Relaxed structures: La3Cu on amorphous HfO2

The learned potential PET-MAD made the oxide and the electrode by melting and quenching. DFT then relaxed the atoms toward forces of 0.1 eV/Å.

A periodic stack of oxide and electrode (Cu10Hf42La30O84), relaxed in r2SCAN:
166
Lattice="10.5 0 0 0 10.5 0 0 0 25.9204" pbc="T T T"
O 10.288 10.13 0.009
Hf 4.957 0.416 0.113
O 8.418 2.906 0.162
Hf 3.851 5.997 0.177
Hf 6.916 7.184 0.42
O 7.005 9.899 0.455
O 0.902 2.323 0.953
O 0.174 7.882 1.095
O 5.532 5.896 1.439
O 0.439 4.904 1.506
O 4.518 9.58 1.494
O 3.264 4.455 1.583
O 8.45 6.548 1.764
O 3.174 7.043 1.798
O 8.756 0.623 1.899
O 1.847 10.009 1.883
O 5.684 1.363 1.955
Hf 10.448 9.685 2.075
O 6.537 8.083 2.32
Hf 1.75 3.483 2.468
Hf 10.405 6.531 2.533
Hf 6.63 10.054 2.482
Hf 3.208 8.817 2.884
Hf 4.303 5.576 3.087
O 9.135 8.525 3.344
O 2.564 1.893 3.521
O 10.47 3.214 3.522
Hf 4.551 1.757 3.583
Hf 9.015 1.753 3.602
Hf 7.616 6.998 3.633
O 1.232 7.752 3.633
O 4.994 3.688 3.71
O 10.389 0.232 3.924
O 5.034 10.19 3.917
O 2.463 4.84 4.065
O 9.285 5.817 4.112
O 4.205 7.387 4.117
O 7.62 0.311 4.236
O 7.818 3.209 4.235
O 6.203 5.799 4.479
O 2.425 9.826 4.726
O 7.087 8.338 5.115
Hf 9.595 4.146 5.222
Hf 1.385 1.053 5.34
Hf 9.092 9.406 5.289
Hf 6.248 3.829 5.448
O 5.401 1.807 5.46
O 9.854 2.07 5.684
Hf 1.484 8.274 5.696
Hf 6.091 10.298 5.769
Hf 5.088 7.051 5.962
O 9.979 7.742 5.99
Hf 2.541 4.714 6.113
O 2.437 2.653 6.158
O 4.639 4.912 6.3
O 2.872 6.887 6.33
O 0.311 10.055 6.317
O 0.539 4.884 6.383
O 8.081 4.374 6.569
O 5.013 8.915 6.741
O 7.928 10.228 6.796
La 8.353 2.002 7.686
La 9.406 6.235 7.846
La 4 1.701 7.885
La 3.099 7.977 8.688
La 0.34 9.635 8.734
La 5.787 4.898 8.766
La 6.823 8.98 8.761
La 1.524 3.641 9.706
Cu 0.591 6.778 10.118
Cu 8.57 7.482 10.469
Cu 4.181 3.233 10.55
La 6.508 1.524 10.856
La 10.266 1.63 11.267
La 5.531 7.39 11.535
La 8.91 4.777 11.551
Cu 7.964 9.6 11.666
La 3.035 10.307 11.694
Cu 5.661 4.535 12.043
La 2.571 5.882 12.197
La 10.475 8.582 12.458
La 3.33 2.794 13.295
La 6.149 9.752 13.975
Cu 4.907 5.852 14.088
Cu 1.534 0.66 14.336
La 6.694 3.273 14.33
Cu 0.409 6.38 14.409
La 7.753 6.609 14.517
La 9.065 0.702 14.628
La 0.294 3.512 14.667
La 2.647 8.451 15.03
Cu 9.931 8.57 15.514
Cu 5.255 7.377 16.033
La 3.138 5.069 16.296
La 4.673 1.646 16.436
La 0.211 6.445 17.442
La 1.228 0.947 17.591
La 7.474 8.971 17.576
La 8.265 2.521 18.053
La 5.886 5.24 18.299
La 3.339 8.532 18.555
O 5.702 2.654 18.749
O 9.823 5.045 19.164
O 7.781 0.262 19.255
O 7.244 7.363 19.392
Hf 3.59 2.982 19.478
Hf 5.764 0.758 19.604
O 5.295 9.311 19.586
O 4.601 6.788 19.726
O 1.802 2.006 19.847
O 2.261 4.59 19.847
Hf 0.439 3.558 19.865
O 1.309 9.904 19.974
Hf 9.615 0.3 20.123
O 7.476 4.763 20.269
Hf 8.799 6.407 20.322
O 9.286 2.314 20.539
O 4.741 4.3 20.683
O 4.057 1.272 20.752
Hf 5.939 7.923 20.901
O 9.429 8.744 20.891
Hf 3.305 5.906 21.056
O 6.608 1.684 21.197
Hf 0.968 8.348 21.289
Hf 2.238 0.697 21.516
Hf 6.423 3.666 21.552
O 0.605 3.556 21.943
O 0.186 0.67 21.957
O 9.824 5.999 22.036
O 7.59 7.176 22.044
O 6.606 9.591 21.985
O 1.817 6.74 22.207
O 2.644 9.333 22.192
O 4.54 7.307 22.294
Hf 9.68 2.321 22.681
O 2.987 4.58 22.718
Hf 8.492 8.94 22.776
Hf 6.359 0.859 23.066
O 6.812 4.877 23.118
O 5.185 2.648 23.185
O 7.707 2.571 23.171
Hf 0.984 5.168 23.187
O 10.46 8.593 23.287
O 2.305 1.523 23.422
Hf 8.456 6.01 23.664
O 8.185 0.143 23.82
Hf 3.772 8.419 23.821
O 9.57 4.153 23.862
Hf 3.424 3.17 24.05
O 4.913 10.125 24.116
O 10.274 1.801 24.62
O 8.081 7.822 24.573
O 10.431 6.219 24.721
Hf 6.684 3.662 24.795
O 1.636 3.995 24.831
O 2.518 7.001 24.811
O 2.241 9.529 24.914
Hf 0.712 8.097 25.085
O 6.446 1.583 25.177
O 4.751 4.299 25.189
O 5.096 7.431 25.233
Hf 1.509 0.886 25.352
O 7.518 5.413 25.458
Hf 8.461 0.876 25.738
O 3.403 1.654 25.749
Hf 10.297 3.77 25.784

A periodic stack of oxide and electrode (Cu10Hf42La30O84), relaxed in r2SCAN:
166
Lattice="10.5 0 0 0 10.5 0 0 0 26.0246" pbc="T T T"
O 6.761 8.516 0.009
O 9.452 7.825 0.129
O 0.937 0.481 0.242
O 5.399 0.805 0.329
Hf 7.387 10.469 0.291
O 7.731 1.987 0.5
O 1.109 5.462 0.618
Hf 2.683 6.834 0.656
O 4.04 8.443 0.716
O 4.362 2.774 1.395
O 7.196 6.516 1.511
O 10.047 2.981 1.612
O 6.478 3.922 1.63
O 8.99 10.209 1.614
O 4.302 6.084 1.692
Hf 5.694 7.864 1.74
O 2.959 0.039 1.903
Hf 0.203 1.077 2.031
O 1.662 7.89 2.021
Hf 10.099 8.285 2.047
O 6.35 9.806 2.171
Hf 4.753 0.966 2.388
Hf 8.004 2.843 2.432
O 9.764 6.332 2.418
Hf 0.393 4.654 2.454
O 2.409 4.224 2.718
Hf 4.508 4.307 2.741
O 0.476 9.889 3.125
O 6.659 1.535 3.198
O 8.849 4.31 3.506
Hf 7.876 6.19 3.475
O 8.657 8.322 3.501
O 9.16 1.363 3.616
O 1.277 1.842 3.587
O 6.164 7.634 3.719
Hf 2.389 9.22 3.675
Hf 7.817 10.267 3.735
O 4.183 2.391 3.914
O 6.212 4.918 3.932
O 4.266 10.201 4.042
O 0.824 4.919 4.514
O 0.954 7.716 4.522
O 3.501 7.737 4.552
Hf 2.25 3.271 4.734
O 3.695 4.806 4.935
Hf 0.191 0.865 5.187
O 8.756 6.365 5.277
O 6.552 10.18 5.318
Hf 5.265 8.404 5.426
O 1.731 10.101 5.391
Hf 2.164 6.352 5.475
O 9.186 9.992 5.46
Hf 4.637 1.098 5.636
Hf 9.834 7.976 5.654
O 0.341 2.771 5.852
Hf 5.687 4.58 5.851
Hf 9.78 4.608 6.076
O 2.915 1.949 6.199
O 5.702 2.593 6.389
O 7.683 4.395 6.427
O 5.442 6.59 6.359
O 4.375 9.854 6.706
O 2.689 7.264 7.207
La 7.809 10.078 7.528
La 2.243 9.594 7.725
La 7.543 6.562 7.879
La 1.594 2.61 8.093
La 7.04 3.159 8.472
La 0.642 6.53 8.551
La 4.256 6.259 8.68
Cu 9.717 4.171 8.964
Cu 4.217 3.201 10.25
Cu 6.223 7.901 10.178
La 5.25 0.393 10.546
La 9.029 1.969 11.072
Cu 3.888 8.438 11.052
La 1.44 3.947 11.157
La 8.652 9.09 11.383
Cu 6.36 3.165 11.593
La 2.025 0.545 11.738
La 8.57 5.581 11.652
La 1.494 7.26 12.035
La 4.942 5.559 12.177
Cu 6.001 8.543 12.52
Cu 4.125 2.525 12.685
La 6.722 1.263 13.8
Cu 2.507 4.171 13.754
Cu 7.403 4.175 13.986
La 10.41 2.882 14.408
La 3.915 8.938 14.479
La 0.138 9.768 14.465
La 7.725 7.057 14.585
La 0.611 6.149 14.961
La 3.183 1.736 15.355
La 4.504 5.259 15.407
Cu 9.747 8.23 16.791
La 8.64 3.723 17.048
La 7.258 10.197 16.978
La 0.192 0.686 17.726
La 5.638 2.947 18.115
La 6.035 6.674 18.103
La 1.585 4.412 18.241
O 6.017 8.958 18.39
La 2.696 8.493 19.067
O 9.835 2.335 19.177
Hf 8.035 1.57 19.815
O 5.651 4.8 19.908
O 4.519 7.454 19.943
O 1.339 10.492 19.901
O 4.377 2.485 19.997
O 1.74 2.911 19.981
O 10.063 4.824 20.016
O 7.381 6.833 20.074
O 3.993 10.193 20.105
O 2.093 5.925 20.158
Hf 5.883 9.686 20.203
Hf 7.723 4.823 20.318
Hf 2.904 1.338 20.626
Hf 4.035 5.705 20.71
O 9.922 7.851 20.765
Hf 0.055 2.911 21.105
Hf 0.398 6.141 21.307
Hf 0.179 9.671 21.343
O 6.758 0.886 21.43
O 9.618 1.022 21.458
O 8.408 3.211 21.504
O 1.851 8.258 21.506
Hf 5.657 2.757 21.585
Hf 8.112 7.668 21.725
O 6.293 8.638 22.01
O 8.755 5.757 22.1
O 4.144 1.482 22.306
O 1.505 1.842 22.331
O 3.869 4.154 22.257
O 6.397 4.697 22.372
O 0.637 4.509 22.519
O 4.067 6.738 22.554
O 8.961 9.393 22.55
Hf 8.108 0.896 23.056
O 0.521 7.012 23.444
Hf 2.525 7.881 23.378
O 0.852 9.876 23.366
Hf 3.065 2.649 23.548
Hf 8.191 4.06 23.46
O 6.812 2.444 23.611
O 9.44 2.403 23.764
Hf 4.97 5.236 23.775
O 8.06 7.625 23.913
Hf 5.861 8.673 23.984
O 3.932 9.156 24.123
O 6.806 10.384 24.281
Hf 0.552 1.242 24.389
Hf 9.908 8.639 24.366
O 2.74 1.024 24.645
Hf 0.797 5.113 24.606
O 1.365 3.199 24.696
O 2.755 6.075 24.662
O 9.25 0.055 24.843
O 4.374 3.6 24.801
O 5.706 6.797 24.77
O 9.285 5.198 24.872
O 6.825 4.636 24.987
O 1.726 8.419 25.373
Hf 7.715 6.495 25.588
Hf 2.885 10.025 25.944
Hf 5.9 2.865 26.012

A periodic stack of oxide and electrode (Cu10Hf42La30O84), relaxed in r2SCAN:
166
Lattice="10.5 0 0 0 10.5 0 0 0 25.3847" pbc="T T T"
Hf 2.936 10.052 0.09
O 6.86 0.592 0.205
Hf 1.087 4.455 0.232
O 1.331 0.826 0.397
O 7.697 3.198 0.63
O 9.877 5.883 0.893
O 1.939 6.245 1.03
O 4.914 2.651 1.101
Hf 0.458 7.878 1.074
Hf 6.057 9.429 1.121
O 10.349 3.263 1.234
O 9.7 9.618 1.243
O 7.312 5.601 1.274
O 4.546 6.188 1.36
O 2.417 3.839 1.614
O 7.542 8.002 1.624
O 4.182 0.179 1.654
Hf 10.282 1.164 1.755
Hf 6.746 1.866 1.818
O 2.1 9.101 1.75
Hf 8.808 4.396 2.053
Hf 3.382 2.189 2.499
O 7.129 10.436 2.647
Hf 6.212 6.603 2.671
O 5.165 8.425 2.65
O 8.555 2.352 2.816
Hf 3.03 5.515 2.801
O 1.469 1.486 2.864
O 10.351 7.759 3.06
Hf 8.702 9.11 3.113
Hf 3.481 9.353 3.369
O 3.894 3.784 3.531
O 9.882 0.206 3.562
O 2.759 7.441 3.608
O 7.083 4.788 3.709
O 6.094 2.317 3.792
O 9.583 4.718 3.862
O 4.757 6.045 4.025
O 3.797 0.831 4.101
O 7.535 7.588 4.095
O 1.595 5.398 4.293
Hf 0.922 0.912 4.816
Hf 1.074 7.458 4.758
O 1.797 9.527 4.766
Hf 8.036 2.593 4.896
Hf 5.322 4.166 4.899
O 1.858 2.743 5.173
Hf 8.313 5.96 5.197
O 4.528 8.918 5.287
Hf 5.337 1.168 5.444
O 9.931 2.155 5.509
Hf 0.384 4.21 5.528
O 7.483 0.77 5.667
O 10.272 6.301 5.917
Hf 4.315 6.97 5.868
O 6.346 5.961 6.017
O 6.412 2.991 6.232
O 8.653 4.194 6.192
O 3.989 4.79 6.403
O 2.388 7.311 6.417
La 6.937 8.75 6.42
Hf 3.089 2.901 6.805
O 4.143 1.149 7.082
O 1.332 4.188 7.326
La 2.65 9.642 7.258
La 9.03 1.026 7.713
La 6.704 4.706 8.04
La 9.649 7.699 8.014
La 2.666 5.965 8.503
Cu 5.09 7.972 8.504
La 5.209 0.782 9.306
La 0.808 2.92 9.389
Cu 7.46 8.903 9.571
Cu 8.024 3.034 10.102
Cu 3.558 8.799 10.39
La 0.62 9.175 10.776
La 4.262 3.575 10.918
La 9.163 5.763 10.879
La 5.832 7.028 11.204
La 8.019 0.635 11.574
La 2.143 5.975 11.646
Cu 5.24 9.835 11.938
Cu 8.47 8.341 12.113
La 2.607 1.116 12.378
La 10.256 3.272 13.103
La 6.835 4.316 13.238
La 3.088 8.515 13.682
La 10.441 7.043 14.15
La 5.285 1.156 14.303
La 3.334 4.431 14.38
La 10.027 10.381 14.58
La 6.932 7.884 14.678
Cu 8.28 2.154 14.951
Cu 8.866 4.712 15.274
Cu 7.224 0.073 16.06
Cu 4.965 9.596 16.244
La 0.843 3.312 16.858
La 2.323 0.413 16.957
La 6.611 3.337 17.145
La 3.201 7.312 17.109
La 9.117 6.617 17.707
La 9.076 0.336 18.252
O 1.081 7.086 18.377
O 5.04 4.044 18.625
O 10.413 4.821 18.62
O 7.706 5.007 18.861
O 7.817 2.332 19.034
O 0.886 10.419 19.084
O 3.81 6.382 19.224
La 5.121 10.273 19.174
O 2.235 3.307 19.271
Hf 5.826 5.894 19.375
O 9.35 8.415 19.428
Hf 1.789 5.424 19.467
Hf 9.131 3.744 19.762
Hf 0.93 8.467 19.849
Hf 1.119 1.696 20.014
O 7.421 10.227 20.033
O 3.213 1.135 20.241
Hf 4.183 3.207 20.242
O 9.657 1.692 20.627
Hf 7.739 8.232 20.629
O 5.642 1.779 20.659
Hf 7.561 1.533 21.035
O 5.584 4.613 20.972
Hf 3.622 7.681 20.961
O 3.012 4.854 21.138
O 0.367 4.504 21.172
O 5.853 7.128 21.383
O 8.261 6.296 21.456
O 2.068 9.092 21.464
O 8.092 3.603 21.728
O 0.035 7.504 21.778
O 4.688 9.628 21.854
O 1.5 1.975 22.076
Hf 3.469 0.699 22.259
O 3.87 2.777 22.424
Hf 6.731 5.239 22.427
Hf 9.937 5.69 22.481
O 7.496 9.087 22.49
Hf 2.058 3.99 22.627
O 3.769 7.351 23.046
O 7.716 1.264 23.062
Hf 0.876 8.701 23.138
Hf 5.645 8.336 23.194
O 10.122 10.248 23.158
O 2.104 10.4 23.564
O 10.247 3.342 23.696
O 6.246 3.617 23.73
O 1.118 5.557 23.712
O 8.472 5.211 23.891
Hf 0.639 1.469 23.958
O 6.276 6.511 24.009
Hf 8.248 2.993 24.091
Hf 8.324 10.172 24.176
O 4.199 0.967 24.26
O 3.605 4.851 24.27
O 2.113 2.939 24.49
Hf 4.489 2.988 24.481
O 9.72 7.902 24.558
O 1.885 8.216 24.842
O 7.041 8.703 24.81
Hf 3.525 6.701 25.017
O 9.359 1.322 25.063
O 4.542 8.667 25.133
Hf 8.011 6.813 25.212

A periodic stack of oxide and electrode (Cu10Hf42La30O84), relaxed in r2SCAN:
166
Lattice="10.5 0 0 0 10.5 0 0 0 25.6203" pbc="T T T"
O 4.629 0.725 0.062
Hf 5.238 4.461 0.096
Hf 3.052 2.264 0.246
O 8.812 8.433 0.16
O 8.826 0.737 0.307
Hf 3.019 7.25 0.277
O 1.077 1.625 0.585
Hf 7.014 7.298 0.639
O 8.777 6.033 0.828
O 2.667 9.246 1.065
O 6.865 10.008 1.129
O 1.181 6.732 1.195
O 8.976 3.016 1.37
O 5.017 7.859 1.385
Hf 7.198 1.75 1.542
O 4.686 3.075 1.482
O 3.58 5.734 1.593
Hf 4.736 9.973 1.616
O 6.376 5.555 1.772
O 0.27 9.761 1.78
O 2.179 3.545 1.914
O 3.152 1.097 2.179
Hf 8.792 9.546 2.175
Hf 8.405 4.749 2.278
Hf 1.701 5.394 2.62
O 7.635 7.87 2.624
O 5.662 0.899 2.841
O 7.115 3.25 2.897
Hf 1.859 10.243 2.947
O 10.333 4.51 2.957
O 8.341 0.744 3.076
Hf 4.916 6.142 3.104
Hf 3.62 2.863 3.236
O 3.934 9.499 3.533
O 1.012 1.271 4.019
O 2.949 6.475 3.967
O 5.016 4.331 4.108
O 9.212 9.08 4.224
Hf 0.28 3.063 4.29
O 2.175 4.056 4.341
O 7.98 5.462 4.258
O 5.54 7.317 4.615
Hf 7.557 7.765 4.641
O 1.621 9.137 4.587
Hf 5.204 0.31 4.725
Hf 6.835 3.511 4.844
O 0.264 6.346 4.76
O 3.731 1.641 4.878
O 8.908 2.632 4.987
Hf 8.574 0.492 5.243
Hf 3.341 8.161 5.255
O 6.914 9.614 5.323
O 6.547 1.66 5.499
Hf 1.911 5.623 5.853
Hf 0.25 8.209 5.858
O 0.381 3.986 6.116
Hf 9.276 5.329 6.08
O 8.699 7.298 6.282
O 4.219 9.779 6.253
O 10.203 10.396 6.293
La 2.126 0.633 6.543
O 7.3 4.49 6.56
O 3.547 6.628 6.645
O 0.499 6.338 7.311
La 5.315 5.54 7.605
La 6.093 9.836 7.902
La 7.765 2.873 8.47
La 2.271 7.728 8.637
La 0.623 3.979 8.749
La 9.76 10.454 8.726
La 8.95 6.859 8.976
Cu 2.006 0.254 9.678
Cu 5.942 7.4 9.671
La 3.824 2.495 9.873
Cu 6.283 4.924 10.184
Cu 7.698 9.097 10.51
Cu 6.921 0.889 10.585
Cu 8.567 4.181 10.984
La 4.645 9.598 11.198
La 3.525 5.926 11.357
La 9.94 1.743 11.823
La 0.598 8.804 11.937
Cu 2.296 0.843 12.05
La 0.543 5.287 12.076
La 7.541 6.517 12.322
La 5.987 3.073 12.554
La 7.722 9.519 13.459
La 2.345 3.158 13.882
La 4.772 6.664 14.475
La 3.238 10.04 14.489
La 8.789 4.084 14.712
La 0.037 0.653 14.9
La 0.071 7.378 15.275
Cu 4.69 3.428 15.399
Cu 7.645 6.956 15.62
La 6.577 1.23 15.682
La 2.12 5.099 17.29
Cu 9.243 5.83 17.289
La 9.732 2.871 17.402
La 3.074 1.688 17.456
La 6.023 4.742 17.591
La 2.76 8.393 17.728
O 7.633 0.953 17.763
La 8.098 9.039 17.951
O 0.1 8.784 18.71
O 3.819 3.977 19.01
Hf 0.507 0.085 19.443
O 2.557 10.441 19.365
O 7.168 3.51 19.488
O 5.026 1.324 19.614
Hf 7.098 1.453 19.642
Hf 10.439 6.924 19.642
O 1.75 5.681 19.724
O 5.774 5.857 19.682
O 3.936 8.095 19.79
O 6.413 9.717 19.863
O 8.876 0.257 20.139
O 8.41 7.56 20.062
Hf 3.834 6.043 20.184
Hf 0.772 3.87 20.29
Hf 4.294 9.915 20.499
Hf 4.086 2.837 20.638
Hf 7.518 5.431 20.629
O 9.607 5.296 20.733
O 2.192 2.474 20.935
O 0.831 7.755 21.236
Hf 7.377 8.765 21.343
O 0.574 0.357 21.423
O 9.962 2.849 21.434
O 7.274 1.666 21.684
O 4.069 4.514 21.672
O 6.725 6.933 21.948
Hf 9.285 1.093 22.102
O 2.87 9.704 22.149
O 4.18 1.254 22.22
O 3.596 6.844 22.174
O 5.457 9.161 22.209
O 7.556 4.369 22.315
O 1.167 4.652 22.29
Hf 1.994 1.166 22.612
Hf 1.976 7.937 22.759
O 8.46 9.704 22.785
Hf 9.681 4.521 22.854
Hf 6.735 2.751 23.438
O 9.432 6.425 23.398
Hf 5.348 7.168 23.448
Hf 2.926 4.647 23.501
O 8.819 2.583 23.69
O 4.973 3.602 23.837
Hf 4.572 10.315 23.757
O 0.149 0.852 23.861
O 2.244 2.778 23.927
O 6.458 0.752 23.971
O 1.802 6.358 24.295
O 3.773 8.431 24.297
O 2.638 0.352 24.425
O 0.732 8.533 24.405
O 6.32 8.588 24.625
O 4.159 5.96 24.658
Hf 7.81 9.949 24.697
O 10.367 4.443 24.846
O 6.528 6.05 24.78
Hf 10.262 6.664 25.124
Hf 10 2.519 25.381
O 6.826 3.048 25.526
Hf 1.031 10.185 25.454

A periodic stack of oxide and electrode (Cu10Hf42La30O84), relaxed in r2SCAN:
166
Lattice="10.5 0 0 0 10.5 0 0 0 25.9648" pbc="T T T"
Hf 2.659 4.984 0.019
Hf 7.814 7.338 0.025
Hf 6.462 4.231 0.134
Hf 1.578 1.463 0.38
O 10.282 2.642 0.745
Hf 8.52 1.413 0.834
Hf 0.807 8.884 0.752
O 10.387 0.147 1.011
O 8.322 5.392 0.985
O 2.518 10.152 1.013
O 9.607 7.901 1.126
O 6.429 2.058 1.216
O 0.811 4.951 1.581
O 3.422 5.567 1.721
O 4.891 9.444 1.741
O 7.787 10.208 1.777
O 6.083 4.636 2.059
O 7.254 7.47 2.061
O 1.9 2.259 2.193
O 1.773 7.963 2.249
O 8.705 2.392 2.67
Hf 0.134 3.355 2.711
Hf 8.816 8.746 2.827
O 4.405 1.276 3.008
Hf 5.791 2.871 3.036
Hf 3.208 9.369 2.992
Hf 7.56 5.716 3.132
Hf 6.156 10.341 3.103
Hf 2.178 6.062 3.152
O 9.384 4.7 3.697
Hf 2.821 2.154 4.014
O 1.779 4.091 3.993
O 2.14 0.113 4.159
O 3.248 7.644 4.17
O 7.438 9.33 4.229
O 10.039 9.556 4.202
O 6.701 1.423 4.26
O 8.77 7.159 4.287
O 0.028 2.087 4.374
O 4.364 3.485 4.44
O 7.014 3.893 4.35
O 4.846 9.52 4.404
O 6.071 6.142 4.537
Hf 8.49 2.412 4.751
O 0.922 6.463 4.82
Hf 5.144 7.682 5.418
Hf 0.544 0.507 5.512
Hf 9.723 5.521 5.606
Hf 8.789 8.745 5.792
O 2.19 2.072 5.945
Hf 5.569 4.456 5.895
O 8.872 0.727 5.968
Hf 2.269 4.626 6.009
Hf 1.97 7.772 6.032
O 8.996 3.745 6.213
O 6.784 8.474 6.483
O 0.401 9.119 6.562
La 6.224 0.436 6.81
O 3.743 8.313 6.758
O 6.382 2.8 6.898
O 9.18 6.967 6.913
O 3.916 4.079 7.188
La 9.086 2.466 8.2
La 2.377 2.338 8.331
La 3.876 6.42 8.353
La 7.284 7.066 8.46
La 0.398 5.706 8.936
La 0.145 9.583 9.003
La 5.558 3.302 9.194
Cu 7.658 0.172 9.337
La 4.592 10.455 10.547
Cu 2.797 4.884 10.96
Cu 5.275 6.554 11.086
Cu 9.778 7.639 11.178
La 8.154 5.257 11.358
La 2.371 7.759 11.377
La 7.184 8.989 11.624
La 0.952 2.62 11.922
Cu 9.921 10.256 11.857
La 7.875 1.981 12.002
Cu 0.455 5.637 12.253
Cu 1.913 10.458 12.481
La 4.89 4.335 13.042
La 4.499 1.201 13.653
La 4.636 7.929 13.854
La 0.133 8.399 13.958
Cu 9.943 4.071 14.059
Cu 10.278 1.134 14.352
La 8.024 6.623 14.419
Cu 2.048 2.22 14.659
La 7.614 10.17 14.748
La 2.073 5.162 14.795
La 7.693 3.076 15.577
La 2.154 9.744 16.049
La 5.627 5.867 16.455
La 0.516 2.503 17.047
La 4.105 2.548 17.34
La 9.229 9.841 17.709
O 7.081 4.52 17.838
La 9.386 6.077 17.821
La 5.391 9.505 17.75
La 2.714 6.661 18.713
Hf 2.072 0.078 19.15
O 2.466 2.106 19.282
O 9.265 4.395 19.455
O 8.793 7.896 19.479
O 4.375 0.18 19.656
O 5.258 2.982 19.748
Hf 7.242 4.065 19.728
O 7.253 10.094 19.725
O 5.272 8.012 19.791
O 0.546 6.292 19.881
O 0.009 10.284 19.918
O 7.766 2.099 20.049
O 2.208 8.592 20.043
Hf 0.065 8.169 20.516
O 3.301 5.075 20.63
Hf 5.995 1.112 20.653
O 6.977 5.876 20.732
Hf 3.357 3.069 20.793
Hf 7.142 8.146 20.752
Hf 8.961 0.643 20.958
Hf 4.038 9.113 21.023
Hf 10.263 4.855 21.174
O 1.154 3.364 21.364
O 2.714 0.022 21.85
O 8.565 9.359 21.867
O 5.772 9.717 21.902
O 4.682 1.982 22.01
O 8.402 4.078 21.997
O 7.377 1.121 22.339
O 9.943 1.608 22.393
O 0.643 8.562 22.421
Hf 3.09 5.683 22.546
O 3.515 7.741 22.458
O 1.063 5.814 22.597
Hf 7.192 5.561 22.801
O 6.742 7.635 22.839
O 5.134 5.671 22.859
O 3.066 3.553 23.01
Hf 1.116 2.604 23.295
Hf 2.027 9.598 23.451
Hf 8.335 2.495 23.586
Hf 7.362 9.807 23.641
O 6.508 3.569 23.813
Hf 10.319 7.119 23.76
Hf 4.719 2.477 24.015
O 10.072 3.595 23.964
Hf 4.991 7.407 24.114
O 1.267 0.793 24.279
O 5.76 0.741 24.431
O 8.713 5.888 24.421
O 8.761 8.455 24.527
O 3.364 6.252 24.631
O 3.733 9.099 24.568
O 8.399 0.758 24.77
O 1.072 8.428 24.864
O 0.752 5.909 25.201
O 6.248 8.769 25.227
O 1.734 3.289 25.295
O 6.247 6.14 25.278
O 3.556 1.434 25.433
O 8.174 3.199 25.601
O 4.515 3.901 25.579
Hf 9.915 4.578 25.835
Hf 4.628 10.286 25.85
